Relaxed structures from a DFT study of the reaction Ge2H6(g) → GeH3* + GeH3* (dissociative adsorption) at the two atoms of one dimer (bare Si and bare Si) on otherwise H-covered Si(001)-2×1, with one Ge atom just under the site

They can include metastable forms and reference structures, such as a clean host or a free molecule. Learned potentials proposed many of the starting structures, and made any amorphous part.

A slab (GeH46Si111), relaxed in r2SCAN+rVV10 with the first 64 atoms held:
158
Lattice="15.3748 0 0 0 15.3748 0 0 0 27.5" pbc="T T F"
H 1.922 0.789 6
H 5.766 0.789 6
H 9.609 0.789 6
H 13.453 0.789 6
H 1.922 3.055 6
H 5.766 3.055 6
H 9.609 3.055 6
H 13.453 3.055 6
H 1.922 4.633 6
H 5.766 4.633 6
H 9.609 4.633 6
H 13.453 4.633 6
H 1.922 6.899 6
H 5.766 6.899 6
H 9.609 6.899 6
H 13.453 6.899 6
H 1.922 8.476 6
H 5.766 8.476 6
H 9.609 8.476 6
H 13.453 8.476 6
H 1.922 10.742 6
H 5.766 10.742 6
H 9.609 10.742 6
H 13.453 10.742 6
H 1.922 12.32 6
H 5.766 12.32 6
H 9.609 12.32 6
H 13.453 12.32 6
H 1.922 14.586 6
H 5.766 14.586 6
H 9.609 14.586 6
H 13.453 14.586 6
Si 1.922 1.922 6.968
Si 5.766 1.922 6.968
Si 9.609 1.922 6.968
Si 13.453 1.922 6.968
Si 1.922 5.766 6.968
Si 5.766 5.766 6.968
Si 9.609 5.766 6.968
Si 13.453 5.766 6.968
Si 1.922 9.609 6.968
Si 5.766 9.609 6.968
Si 9.609 9.609 6.968
Si 13.453 9.609 6.968
Si 1.922 13.453 6.968
Si 5.766 13.453 6.968
Si 9.609 13.453 6.968
Si 13.453 13.453 6.968
Si 0 1.922 8.327
Si 3.844 1.922 8.327
Si 7.687 1.922 8.327
Si 11.531 1.922 8.327
Si 0 5.766 8.327
Si 3.844 5.766 8.327
Si 7.687 5.766 8.327
Si 11.531 5.766 8.327
Si 0 9.609 8.327
Si 3.844 9.609 8.327
Si 7.687 9.609 8.327
Si 11.531 9.609 8.327
Si 0 13.453 8.327
Si 3.844 13.453 8.327
Si 7.687 13.453 8.327
Si 11.531 13.453 8.327
Si 3.88 0 9.686
Si 7.657 0 9.685
Si 11.566 0 9.683
Si 15.346 0 9.682
Si 3.871 3.842 9.683
Si 7.648 3.842 9.679
Si 11.564 3.843 9.682
Si 15.336 3.845 9.686
Si 3.875 7.688 9.684
Si 7.664 7.687 9.689
Si 11.568 7.688 9.687
Si 15.339 7.687 9.685
Si 3.874 11.531 9.684
Si 7.649 11.533 9.678
Si 11.566 11.531 9.682
Si 15.339 11.53 9.686
Si 9.603 3.834 10.945
Si 9.603 11.541 10.941
Si 1.924 0 10.958
Si 9.613 0.001 10.959
Si 1.917 3.843 10.958
Si 1.92 7.688 10.959
Si 9.618 7.687 10.972
Si 1.92 11.53 10.959
Si 5.771 0.001 11.13
Si 13.458 -0.001 11.121
Si 5.76 3.837 11.122
Si 13.448 3.85 11.134
Si 5.768 7.69 11.122
Si 13.455 7.686 11.135
Si 5.765 11.534 11.125
Si 13.45 11.525 11.132
Si 1.924 1.922 12.274
Si 9.616 1.923 12.273
Si 9.652 5.75 12.27
Si 1.911 5.766 12.273
Si 1.921 9.609 12.276
Si 9.644 9.627 12.271
Si 1.925 13.453 12.274
Si 9.615 13.452 12.269
Si 5.77 1.923 12.536
Si 13.459 1.919 12.521
Si 5.728 5.765 12.509
Si 13.441 5.77 12.547
Si 5.761 9.609 12.526
Si 13.445 9.606 12.542
Si 5.77 13.452 12.533
Si 13.458 13.453 12.522
Si 0.111 1.921 13.767
Si 3.735 1.922 13.77
Si 7.808 1.913 13.772
Si 11.433 1.921 13.762
Ge 7.766 5.715 13.801
Si 0.104 5.768 13.772
Si 3.718 5.764 13.769
Si 11.417 5.812 13.808
Si 0.109 9.607 13.77
Si 3.733 9.61 13.772
Si 11.42 9.565 13.802
Si 7.795 9.667 13.765
Si 0.112 13.452 13.767
Si 3.737 13.453 13.769
Si 7.807 13.452 13.767
Si 11.43 13.45 13.76
Si 8.776 7.714 14.559
Si 0.718 -0.001 14.987
Si 3.127 0 14.989
Si 0.713 3.843 14.988
Si 3.121 3.841 14.99
Si 8.463 3.788 15.031
Si 10.865 3.846 14.992
Si 0.719 7.688 14.992
Si 3.126 7.688 14.99
Si 0.718 11.53 14.988
Si 3.126 11.533 14.99
Si 10.855 11.525 14.986
Si 8.45 11.554 15.003
Si 8.419 15.368 14.986
Si 10.826 15.373 14.98
Si 10.982 7.693 15.205
H 0.183 -0.001 16.381
H 3.662 0 16.382
H 0.179 3.839 16.382
H 3.66 3.847 16.382
H 7.915 3.802 16.418
H 11.397 3.821 16.387
H 0.186 7.689 16.387
H 3.669 7.684 16.381
H 0.184 11.533 16.382
H 3.663 11.532 16.383
H 7.895 11.532 16.388
H 11.376 11.55 16.385
H 7.883 15.369 16.38
H 11.363 15.372 16.373

A slab (Ge3H52Si111), relaxed in r2SCAN+rVV10 with the first 64 atoms held:
166
Lattice="15.3748 0 0 0 15.3748 0 0 0 27.5" pbc="T T F"
H 1.922 0.789 6
H 5.766 0.789 6
H 9.609 0.789 6
H 13.453 0.789 6
H 1.922 3.055 6
H 5.766 3.055 6
H 9.609 3.055 6
H 13.453 3.055 6
H 1.922 4.633 6
H 5.766 4.633 6
H 9.609 4.633 6
H 13.453 4.633 6
H 1.922 6.899 6
H 5.766 6.899 6
H 9.609 6.899 6
H 13.453 6.899 6
H 1.922 8.476 6
H 5.766 8.476 6
H 9.609 8.476 6
H 13.453 8.476 6
H 1.922 10.742 6
H 5.766 10.742 6
H 9.609 10.742 6
H 13.453 10.742 6
H 1.922 12.32 6
H 5.766 12.32 6
H 9.609 12.32 6
H 13.453 12.32 6
H 1.922 14.586 6
H 5.766 14.586 6
H 9.609 14.586 6
H 13.453 14.586 6
Si 1.922 1.922 6.968
Si 5.766 1.922 6.968
Si 9.609 1.922 6.968
Si 13.453 1.922 6.968
Si 1.922 5.766 6.968
Si 5.766 5.766 6.968
Si 9.609 5.766 6.968
Si 13.453 5.766 6.968
Si 1.922 9.609 6.968
Si 5.766 9.609 6.968
Si 9.609 9.609 6.968
Si 13.453 9.609 6.968
Si 1.922 13.453 6.968
Si 5.766 13.453 6.968
Si 9.609 13.453 6.968
Si 13.453 13.453 6.968
Si 0 1.922 8.327
Si 3.844 1.922 8.327
Si 7.687 1.922 8.327
Si 11.531 1.922 8.327
Si 0 5.766 8.327
Si 3.844 5.766 8.327
Si 7.687 5.766 8.327
Si 11.531 5.766 8.327
Si 0 9.609 8.327
Si 3.844 9.609 8.327
Si 7.687 9.609 8.327
Si 11.531 9.609 8.327
Si 0 13.453 8.327
Si 3.844 13.453 8.327
Si 7.687 13.453 8.327
Si 11.531 13.453 8.327
Si 3.878 -0.001 9.682
Si 7.656 0 9.683
Si 11.563 0 9.684
Si 15.341 0 9.685
Si 3.879 3.844 9.685
Si 7.657 3.845 9.686
Si 11.566 3.843 9.682
Si 15.341 3.844 9.685
Si 3.875 7.688 9.684
Si 7.65 7.686 9.685
Si 11.558 7.687 9.685
Si 15.341 7.687 9.684
Si 3.882 11.529 9.688
Si 7.651 11.533 9.681
Si 11.566 11.532 9.68
Si 15.345 11.531 9.683
Si 9.609 11.542 10.945
Si 9.61 0.004 10.96
Si 1.922 3.842 10.957
Si 9.616 3.844 10.957
Si 1.919 7.685 10.96
Si 9.605 7.689 10.962
Si 1.924 11.528 10.958
Si 1.923 15.371 10.956
Si 13.452 0 11.127
Si 5.768 3.847 11.129
Si 13.452 3.844 11.129
Si 5.76 7.691 11.128
Si 13.449 7.685 11.124
Si 5.771 11.521 11.135
Si 13.454 11.534 11.122
Si 5.766 15.373 11.122
Si 1.926 1.918 12.269
Si 9.608 1.925 12.276
Si 1.913 5.762 12.277
Si 9.59 5.765 12.276
Si 1.924 9.607 12.276
Si 9.567 9.623 12.259
Si 1.923 13.45 12.274
Si 9.606 13.455 12.271
Si 5.771 1.919 12.522
Si 13.452 1.922 12.53
Si 5.757 5.772 12.524
Si 13.451 5.769 12.535
Si 5.789 9.602 12.546
Si 13.455 9.608 12.518
Si 5.767 13.451 12.524
Si 13.451 13.452 12.53
Si 11.409 9.649 13.727
Si 0.113 1.915 13.762
Si 3.741 1.915 13.76
Si 7.796 1.919 13.769
Si 11.421 1.924 13.771
Si 11.415 5.748 13.774
Si 0.105 5.756 13.782
Si 3.732 5.765 13.758
Ge 7.785 5.845 13.838
Si 7.813 9.537 13.81
Si 0.106 9.609 13.769
Si 3.743 9.606 13.765
Si 3.737 13.449 13.766
Si 7.794 13.446 13.765
Si 0.109 13.45 13.768
Si 11.417 13.455 13.767
Si 10.509 7.716 14.7
Si 10.807 0.001 14.988
Si 0.74 3.827 14.983
Si 3.143 3.839 14.976
Si 8.379 3.833 15.005
Si 10.782 3.834 14.997
Si 0.73 7.686 14.98
Si 3.133 7.685 14.982
Si 0.721 11.529 14.988
Si 3.129 11.526 14.986
Si 8.373 11.511 14.973
Si 10.779 11.538 14.981
Si 0.722 15.371 14.986
Si 3.13 15.372 14.984
Si 8.399 15.369 14.982
Si 8.219 7.733 15.328
H 0.185 0.001 16.38
H 3.664 0 16.379
H 0.232 3.799 16.387
H 3.676 3.838 16.371
H 7.876 3.795 16.411
H 11.335 3.843 16.386
H 0.218 7.695 16.386
H 3.655 7.68 16.381
H 11.179 7.701 16.351
H 13.246 9.083 16.39
H 0.183 11.527 16.382
H 3.659 11.529 16.382
H 7.864 11.537 16.378
H 11.338 11.505 16.367
H 7.866 15.371 16.377
H 11.344 15.373 16.382
H 13.743 5.355 16.594
Ge 12.407 8.168 17.271
Ge 13.414 6.079 17.887
H 11.695 8.957 18.362
H 12.407 5.287 18.705
H 14.674 6.342 18.698

A slab (Ge3H52Si111), relaxed in r2SCAN+rVV10 with the first 64 atoms held:
166
Lattice="15.3748 0 0 0 15.3748 0 0 0 27.5" pbc="T T F"
H 1.922 0.789 6
H 5.766 0.789 6
H 9.609 0.789 6
H 13.453 0.789 6
H 1.922 3.055 6
H 5.766 3.055 6
H 9.609 3.055 6
H 13.453 3.055 6
H 1.922 4.633 6
H 5.766 4.633 6
H 9.609 4.633 6
H 13.453 4.633 6
H 1.922 6.899 6
H 5.766 6.899 6
H 9.609 6.899 6
H 13.453 6.899 6
H 1.922 8.476 6
H 5.766 8.476 6
H 9.609 8.476 6
H 13.453 8.476 6
H 1.922 10.742 6
H 5.766 10.742 6
H 9.609 10.742 6
H 13.453 10.742 6
H 1.922 12.32 6
H 5.766 12.32 6
H 9.609 12.32 6
H 13.453 12.32 6
H 1.922 14.586 6
H 5.766 14.586 6
H 9.609 14.586 6
H 13.453 14.586 6
Si 1.922 1.922 6.968
Si 5.766 1.922 6.968
Si 9.609 1.922 6.968
Si 13.453 1.922 6.968
Si 1.922 5.766 6.968
Si 5.766 5.766 6.968
Si 9.609 5.766 6.968
Si 13.453 5.766 6.968
Si 1.922 9.609 6.968
Si 5.766 9.609 6.968
Si 9.609 9.609 6.968
Si 13.453 9.609 6.968
Si 1.922 13.453 6.968
Si 5.766 13.453 6.968
Si 9.609 13.453 6.968
Si 13.453 13.453 6.968
Si 0 1.922 8.327
Si 3.844 1.922 8.327
Si 7.687 1.922 8.327
Si 11.531 1.922 8.327
Si 0 5.766 8.327
Si 3.844 5.766 8.327
Si 7.687 5.766 8.327
Si 11.531 5.766 8.327
Si 0 9.609 8.327
Si 3.844 9.609 8.327
Si 7.687 9.609 8.327
Si 11.531 9.609 8.327
Si 0 13.453 8.327
Si 3.844 13.453 8.327
Si 7.687 13.453 8.327
Si 11.531 13.453 8.327
Si 3.88 0 9.686
Si 7.657 0 9.685
Si 11.565 0.001 9.682
Si 15.344 0.001 9.681
Si 3.872 3.842 9.683
Si 7.653 3.843 9.682
Si 11.566 3.842 9.682
Si 15.335 3.845 9.686
Si 3.874 7.689 9.683
Si 7.661 7.687 9.687
Si 11.568 7.688 9.684
Si 15.34 7.688 9.684
Si 3.876 11.53 9.686
Si 7.652 11.532 9.682
Si 11.564 11.531 9.683
Si 15.338 11.529 9.686
Si 1.923 0.002 10.956
Si 9.612 0.001 10.96
Si 1.917 3.844 10.956
Si 9.609 3.836 10.951
Si 1.92 7.69 10.959
Si 9.616 7.687 10.962
Si 1.92 11.53 10.959
Si 9.606 11.534 10.952
Si 5.77 0 11.131
Si 13.456 0.002 11.118
Si 5.763 3.838 11.122
Si 13.448 3.852 11.134
Si 5.766 7.693 11.121
Si 13.455 7.685 11.13
Si 5.767 11.531 11.129
Si 13.449 11.523 11.132
Si 1.923 1.923 12.274
Si 9.617 1.922 12.276
Si 1.909 5.766 12.271
Si 9.664 5.756 12.262
Si 1.921 9.61 12.28
Si 9.649 9.614 12.274
Si 1.921 13.455 12.271
Si 9.616 13.452 12.271
Si 5.771 1.924 12.536
Si 13.455 1.921 12.521
Si 5.734 5.768 12.507
Si 13.432 5.772 12.545
Si 5.765 9.608 12.535
Si 13.435 9.6 12.537
Si 5.77 13.451 12.534
Si 13.453 13.456 12.515
Si 0.108 1.923 13.765
Si 3.735 1.923 13.769
Si 7.808 1.915 13.775
Si 11.432 1.926 13.766
Ge 7.787 5.729 13.77
Si 0.099 5.768 13.767
Si 3.72 5.763 13.761
Si 11.415 5.842 13.811
Si 11.42 9.53 13.806
Si 0.099 9.605 13.763
Si 3.733 9.614 13.782
Si 7.81 9.642 13.763
Si 11.432 13.449 13.76
Si 0.104 13.458 13.759
Si 3.733 13.457 13.765
Si 7.807 13.451 13.77
Si 8.734 7.707 14.711
Si 0.715 0.001 14.984
Si 3.123 0.002 14.987
Si 0.711 3.846 14.985
Si 3.119 3.844 14.986
Si 8.46 3.804 15.017
Si 10.863 3.863 14.981
Si 0.709 7.687 14.989
Si 3.117 7.682 14.982
Si 0.696 11.533 14.977
Si 3.1 11.544 14.984
Si 8.464 11.543 14.984
Si 10.868 11.509 14.969
Si 8.421 15.368 14.989
Si 10.828 15.373 14.981
Si 11.025 7.69 15.279
H 7.825 7.625 16.265
H 5.574 9.94 16.268
H 0.18 3.842 16.381
H 7.912 3.827 16.407
H 11.387 3.836 16.38
H 3.659 3.853 16.379
H 0.184 7.688 16.387
H 3.66 7.656 16.375
H 0.169 11.537 16.374
H 7.935 11.529 16.382
H 11.374 11.539 16.374
H 3.605 11.571 16.39
H 0.18 15.373 16.378
H 3.658 15.373 16.381
H 7.885 15.368 16.383
H 11.362 15.37 16.376
Ge 5.822 9.64 17.738
Ge 7.424 7.845 17.795
H 6.883 6.475 18.187
H 4.534 9.197 18.414
H 6.4 10.859 18.438
H 8.753 8.121 18.479

A slab (Ge3H52Si111), relaxed in r2SCAN+rVV10 with the first 64 atoms held:
166
Lattice="15.3748 0 0 0 15.3748 0 0 0 27.5" pbc="T T F"
H 1.922 0.789 6
H 5.766 0.789 6
H 9.609 0.789 6
H 13.453 0.789 6
H 1.922 3.055 6
H 5.766 3.055 6
H 9.609 3.055 6
H 13.453 3.055 6
H 1.922 4.633 6
H 5.766 4.633 6
H 9.609 4.633 6
H 13.453 4.633 6
H 1.922 6.899 6
H 5.766 6.899 6
H 9.609 6.899 6
H 13.453 6.899 6
H 1.922 8.476 6
H 5.766 8.476 6
H 9.609 8.476 6
H 13.453 8.476 6
H 1.922 10.742 6
H 5.766 10.742 6
H 9.609 10.742 6
H 13.453 10.742 6
H 1.922 12.32 6
H 5.766 12.32 6
H 9.609 12.32 6
H 13.453 12.32 6
H 1.922 14.586 6
H 5.766 14.586 6
H 9.609 14.586 6
H 13.453 14.586 6
Si 1.922 1.922 6.968
Si 5.766 1.922 6.968
Si 9.609 1.922 6.968
Si 13.453 1.922 6.968
Si 1.922 5.766 6.968
Si 5.766 5.766 6.968
Si 9.609 5.766 6.968
Si 13.453 5.766 6.968
Si 1.922 9.609 6.968
Si 5.766 9.609 6.968
Si 9.609 9.609 6.968
Si 13.453 9.609 6.968
Si 1.922 13.453 6.968
Si 5.766 13.453 6.968
Si 9.609 13.453 6.968
Si 13.453 13.453 6.968
Si 0 1.922 8.327
Si 3.844 1.922 8.327
Si 7.687 1.922 8.327
Si 11.531 1.922 8.327
Si 0 5.766 8.327
Si 3.844 5.766 8.327
Si 7.687 5.766 8.327
Si 11.531 5.766 8.327
Si 0 9.609 8.327
Si 3.844 9.609 8.327
Si 7.687 9.609 8.327
Si 11.531 9.609 8.327
Si 0 13.453 8.327
Si 3.844 13.453 8.327
Si 7.687 13.453 8.327
Si 11.531 13.453 8.327
Si 3.879 0 9.686
Si 7.657 0 9.684
Si 11.566 0 9.683
Si 15.345 0 9.682
Si 3.872 3.843 9.683
Si 7.653 3.844 9.683
Si 11.565 3.843 9.683
Si 15.335 3.846 9.688
Si 3.872 7.688 9.682
Si 7.662 7.686 9.686
Si 11.569 7.687 9.685
Si 15.338 7.687 9.685
Si 3.874 11.531 9.684
Si 7.653 11.532 9.681
Si 11.567 11.532 9.682
Si 15.337 11.53 9.687
Si 9.609 11.538 10.947
Si 1.924 0 10.959
Si 9.612 -0.001 10.957
Si 1.918 3.845 10.959
Si 9.609 3.839 10.953
Si 1.919 7.688 10.958
Si 9.616 7.685 10.962
Si 1.92 11.53 10.959
Si 5.769 0.001 11.129
Si 5.762 3.84 11.122
Si 13.447 3.854 11.137
Si 5.765 7.689 11.117
Si 13.454 7.686 11.134
Si 5.765 11.535 11.123
Si 13.449 11.522 11.135
Si 13.457 15.373 11.122
Si 1.923 1.923 12.275
Si 9.617 1.92 12.27
Si 1.91 5.767 12.275
Si 9.66 5.757 12.27
Si 1.919 9.609 12.276
Si 9.655 9.617 12.263
Si 1.923 13.453 12.274
Si 9.615 13.452 12.272
Si 5.769 1.924 12.533
Si 13.457 1.92 12.52
Si 5.732 5.768 12.511
Si 5.759 9.607 12.519
Si 13.433 9.602 12.545
Si 5.769 13.452 12.531
Si 13.455 13.452 12.523
Si 13.43 5.774 12.551
Si 7.807 9.657 13.728
Si 0.109 1.922 13.767
Si 3.736 1.922 13.769
Si 7.807 1.914 13.767
Si 11.432 1.922 13.76
Ge 7.785 5.738 13.78
Si 0.099 5.769 13.77
Si 3.721 5.766 13.77
Si 11.41 5.847 13.82
Si 11.412 9.533 13.811
Si 0.102 9.607 13.767
Si 3.734 9.611 13.769
Si 11.428 13.445 13.766
Si 0.109 13.452 13.766
Si 3.736 13.453 13.768
Si 7.804 13.452 13.769
Si 8.71 7.731 14.709
Si 0.718 0 14.986
Si 3.126 0 14.988
Si 0.712 3.846 14.987
Si 3.121 3.843 14.988
Si 8.459 3.799 15.013
Si 10.864 3.857 14.976
Si 0.713 7.689 14.991
Si 3.12 7.69 14.988
Si 0.716 11.529 14.986
Si 3.124 11.533 14.987
Si 8.441 11.539 14.985
Si 10.848 11.508 14.976
Si 8.418 15.37 14.986
Si 10.826 15.373 14.981
Si 11.004 7.698 15.288
H 7.808 7.978 16.248
H 0.184 0 16.381
H 3.661 0 16.382
H 7.881 0 16.38
H 11.359 0.001 16.376
H 0.181 3.84 16.383
H 3.66 3.849 16.382
H 7.909 3.795 16.403
H 11.396 3.813 16.372
H 0.185 7.69 16.388
H 3.662 7.689 16.381
H 0.185 11.532 16.382
H 3.661 11.531 16.381
H 7.881 11.501 16.37
H 11.357 11.535 16.38
H 6.215 6.189 16.841
Ge 7.204 7.151 17.485
H 9.878 5.325 17.713
H 6.466 8.255 18.238
Ge 9.059 6.18 18.659
H 9.893 7.306 19.244
H 8.47 5.326 19.777

A slab (Ge3H52Si111), relaxed in r2SCAN+rVV10 with the first 64 atoms held:
166
Lattice="15.3748 0 0 0 15.3748 0 0 0 27.5" pbc="T T F"
H 1.922 0.789 6
H 5.766 0.789 6
H 9.609 0.789 6
H 13.453 0.789 6
H 1.922 3.055 6
H 5.766 3.055 6
H 9.609 3.055 6
H 13.453 3.055 6
H 1.922 4.633 6
H 5.766 4.633 6
H 9.609 4.633 6
H 13.453 4.633 6
H 1.922 6.899 6
H 5.766 6.899 6
H 9.609 6.899 6
H 13.453 6.899 6
H 1.922 8.476 6
H 5.766 8.476 6
H 9.609 8.476 6
H 13.453 8.476 6
H 1.922 10.742 6
H 5.766 10.742 6
H 9.609 10.742 6
H 13.453 10.742 6
H 1.922 12.32 6
H 5.766 12.32 6
H 9.609 12.32 6
H 13.453 12.32 6
H 1.922 14.586 6
H 5.766 14.586 6
H 9.609 14.586 6
H 13.453 14.586 6
Si 1.922 1.922 6.968
Si 5.766 1.922 6.968
Si 9.609 1.922 6.968
Si 13.453 1.922 6.968
Si 1.922 5.766 6.968
Si 5.766 5.766 6.968
Si 9.609 5.766 6.968
Si 13.453 5.766 6.968
Si 1.922 9.609 6.968
Si 5.766 9.609 6.968
Si 9.609 9.609 6.968
Si 13.453 9.609 6.968
Si 1.922 13.453 6.968
Si 5.766 13.453 6.968
Si 9.609 13.453 6.968
Si 13.453 13.453 6.968
Si 0 1.922 8.327
Si 3.844 1.922 8.327
Si 7.687 1.922 8.327
Si 11.531 1.922 8.327
Si 0 5.766 8.327
Si 3.844 5.766 8.327
Si 7.687 5.766 8.327
Si 11.531 5.766 8.327
Si 0 9.609 8.327
Si 3.844 9.609 8.327
Si 7.687 9.609 8.327
Si 11.531 9.609 8.327
Si 0 13.453 8.327
Si 3.844 13.453 8.327
Si 7.687 13.453 8.327
Si 11.531 13.453 8.327
Si 3.878 0 9.685
Si 7.655 0 9.685
Si 11.565 0 9.684
Si 15.343 0 9.684
Si 3.873 3.843 9.683
Si 7.653 3.843 9.684
Si 11.563 3.843 9.684
Si 15.34 3.844 9.684
Si 3.874 7.688 9.683
Si 7.654 7.687 9.685
Si 11.564 7.688 9.684
Si 15.341 7.688 9.684
Si 3.878 11.531 9.685
Si 7.656 11.531 9.684
Si 11.567 11.532 9.682
Si 15.344 11.531 9.684
Si 1.923 0 10.959
Si 9.611 0.001 10.959
Si 1.919 3.844 10.959
Si 9.608 3.841 10.956
Si 1.92 7.688 10.959
Si 9.611 7.688 10.959
Si 1.924 11.531 10.959
Si 9.613 11.533 10.955
Si 5.767 0.001 11.128
Si 13.454 -0.001 11.124
Si 5.762 3.84 11.124
Si 13.451 3.844 11.127
Si 5.762 7.69 11.124
Si 13.452 7.687 11.127
Si 5.767 11.53 11.127
Si 13.455 11.532 11.124
Si 1.922 1.922 12.275
Si 9.611 1.922 12.277
Si 1.91 5.766 12.275
Si 9.617 5.763 12.266
Si 1.925 9.609 12.276
Si 9.617 9.612 12.271
Si 1.923 13.453 12.275
Si 9.611 13.453 12.273
Si 5.767 1.923 12.532
Si 13.455 1.92 12.526
Si 5.734 5.765 12.514
Si 13.45 5.766 12.53
Si 5.768 9.608 12.531
Si 13.456 9.611 12.526
Si 5.767 13.452 12.529
Si 13.455 13.452 12.526
Si 0.109 1.921 13.768
Si 3.734 1.922 13.77
Si 7.8 1.916 13.772
Si 11.427 1.92 13.768
Si 0.102 5.766 13.773
Si 3.72 5.764 13.767
Ge 7.778 5.765 13.794
Si 11.417 5.764 13.762
Si 0.11 9.61 13.768
Si 3.738 9.609 13.772
Si 7.807 9.617 13.761
Si 11.427 9.61 13.767
Si 0.111 13.452 13.768
Si 3.735 13.452 13.769
Si 7.799 13.452 13.767
Si 11.424 13.452 13.765
Si 0.718 -0.001 14.987
Si 3.126 0 14.988
Si 0.712 3.843 14.991
Si 3.12 3.843 14.99
Si 8.422 3.811 15.019
Si 10.827 3.84 14.992
Si 0.717 7.689 14.987
Si 3.122 7.687 14.986
Si 8.42 7.726 15.017
Si 10.825 7.688 14.992
Si 0.719 11.531 14.989
Si 3.127 11.531 14.99
Si 8.408 11.534 14.986
Si 10.817 11.531 14.988
Si 8.409 15.369 14.988
Si 10.817 15.373 14.987
H 0.181 -0.001 16.381
H 3.661 0 16.382
H 0.175 3.84 16.384
H 3.658 3.848 16.383
H 7.894 3.798 16.415
H 11.38 3.844 16.38
H 0.196 7.693 16.385
H 3.645 7.679 16.384
H 0.182 11.53 16.382
H 3.662 11.532 16.384
H 7.869 11.528 16.379
H 11.354 11.539 16.381
H 7.873 15.37 16.382
H 11.354 15.371 16.38
H 13.165 7.174 17.16
Ge 11.703 7.615 17.197
Ge 7.552 7.794 17.225
H 6.099 8.264 17.191
H 7.6 6.415 17.879
H 11.625 8.981 17.873
H 10.923 6.612 18.045
H 8.35 8.766 18.092

A slab (Ge3H52Si111), relaxed in r2SCAN+rVV10 with the first 64 atoms held:
166
Lattice="15.3748 0 0 0 15.3748 0 0 0 27.5" pbc="T T F"
H 1.922 0.789 6
H 5.766 0.789 6
H 9.609 0.789 6
H 13.453 0.789 6
H 1.922 3.055 6
H 5.766 3.055 6
H 9.609 3.055 6
H 13.453 3.055 6
H 1.922 4.633 6
H 5.766 4.633 6
H 9.609 4.633 6
H 13.453 4.633 6
H 1.922 6.899 6
H 5.766 6.899 6
H 9.609 6.899 6
H 13.453 6.899 6
H 1.922 8.476 6
H 5.766 8.476 6
H 9.609 8.476 6
H 13.453 8.476 6
H 1.922 10.742 6
H 5.766 10.742 6
H 9.609 10.742 6
H 13.453 10.742 6
H 1.922 12.32 6
H 5.766 12.32 6
H 9.609 12.32 6
H 13.453 12.32 6
H 1.922 14.586 6
H 5.766 14.586 6
H 9.609 14.586 6
H 13.453 14.586 6
Si 1.922 1.922 6.968
Si 5.766 1.922 6.968
Si 9.609 1.922 6.968
Si 13.453 1.922 6.968
Si 1.922 5.766 6.968
Si 5.766 5.766 6.968
Si 9.609 5.766 6.968
Si 13.453 5.766 6.968
Si 1.922 9.609 6.968
Si 5.766 9.609 6.968
Si 9.609 9.609 6.968
Si 13.453 9.609 6.968
Si 1.922 13.453 6.968
Si 5.766 13.453 6.968
Si 9.609 13.453 6.968
Si 13.453 13.453 6.968
Si 0 1.922 8.327
Si 3.844 1.922 8.327
Si 7.687 1.922 8.327
Si 11.531 1.922 8.327
Si 0 5.766 8.327
Si 3.844 5.766 8.327
Si 7.687 5.766 8.327
Si 11.531 5.766 8.327
Si 0 9.609 8.327
Si 3.844 9.609 8.327
Si 7.687 9.609 8.327
Si 11.531 9.609 8.327
Si 0 13.453 8.327
Si 3.844 13.453 8.327
Si 7.687 13.453 8.327
Si 11.531 13.453 8.327
Si 3.877 -0.001 9.682
Si 7.656 0 9.683
Si 11.563 0 9.684
Si 15.341 0 9.685
Si 3.879 3.844 9.684
Si 7.658 3.845 9.686
Si 11.567 3.843 9.683
Si 15.341 3.844 9.686
Si 3.874 7.688 9.684
Si 7.651 7.686 9.685
Si 11.558 7.687 9.685
Si 15.34 7.687 9.685
Si 3.881 11.529 9.687
Si 7.652 11.533 9.68
Si 11.566 11.532 9.681
Si 15.344 11.531 9.684
Si 9.609 11.542 10.944
Si 9.61 0.004 10.959
Si 1.922 3.842 10.958
Si 9.617 3.845 10.958
Si 1.919 7.685 10.96
Si 9.605 7.689 10.961
Si 1.924 11.528 10.958
Si 1.923 15.37 10.956
Si 13.451 0 11.127
Si 5.768 3.846 11.127
Si 13.451 3.845 11.132
Si 5.76 7.691 11.126
Si 13.449 7.684 11.125
Si 5.771 11.523 11.133
Si 13.454 11.533 11.124
Si 5.766 15.372 11.122
Si 1.926 1.917 12.269
Si 9.608 1.925 12.276
Si 1.914 5.762 12.277
Si 9.591 5.766 12.278
Si 1.924 9.606 12.277
Si 9.566 9.623 12.259
Si 1.922 13.45 12.274
Si 9.605 13.455 12.271
Si 5.77 1.918 12.521
Si 13.452 1.922 12.531
Si 5.757 5.77 12.52
Si 13.451 5.77 12.54
Si 5.789 9.603 12.543
Si 13.455 9.606 12.522
Si 5.767 13.451 12.523
Si 13.45 13.452 12.53
Si 11.405 9.647 13.728
Si 0.114 1.914 13.762
Si 3.742 1.914 13.759
Si 7.794 1.918 13.768
Si 11.42 1.924 13.772
Si 0.108 5.757 13.785
Si 3.735 5.764 13.757
Ge 7.782 5.843 13.834
Si 11.414 5.751 13.781
Si 7.811 9.538 13.808
Si 0.108 9.607 13.772
Si 3.745 9.607 13.763
Si 0.109 13.45 13.768
Si 3.737 13.449 13.766
Si 7.794 13.447 13.764
Si 11.417 13.454 13.768
Si 10.499 7.718 14.705
Si 10.806 0 14.988
Si 0.742 3.826 14.984
Si 3.146 3.839 14.975
Si 8.375 3.833 15.003
Si 10.778 3.833 14.997
Si 0.741 7.686 14.982
Si 3.145 7.685 14.982
Si 0.721 11.529 14.988
Si 3.13 11.526 14.986
Si 8.371 11.511 14.972
Si 10.777 11.537 14.98
Si 0.722 15.371 14.986
Si 3.13 15.372 14.984
Si 8.398 15.369 14.982
Si 8.204 7.732 15.325
H 13.262 9.06 16.346
H 0.186 0.001 16.38
H 3.664 0 16.379
H 0.236 3.796 16.388
H 3.678 3.839 16.37
H 7.872 3.795 16.409
H 11.325 3.839 16.388
H 0.231 7.695 16.388
H 3.667 7.68 16.381
H 11.155 7.741 16.371
H 0.184 11.527 16.383
H 3.661 11.528 16.382
H 7.862 11.536 16.376
H 11.335 11.505 16.367
H 7.864 15.371 16.377
H 11.342 15.373 16.382
H 13.714 5.337 16.509
Ge 12.432 8.16 17.249
Ge 13.41 6.045 17.818
H 11.788 8.961 18.374
H 12.403 5.253 18.637
H 14.681 6.281 18.618
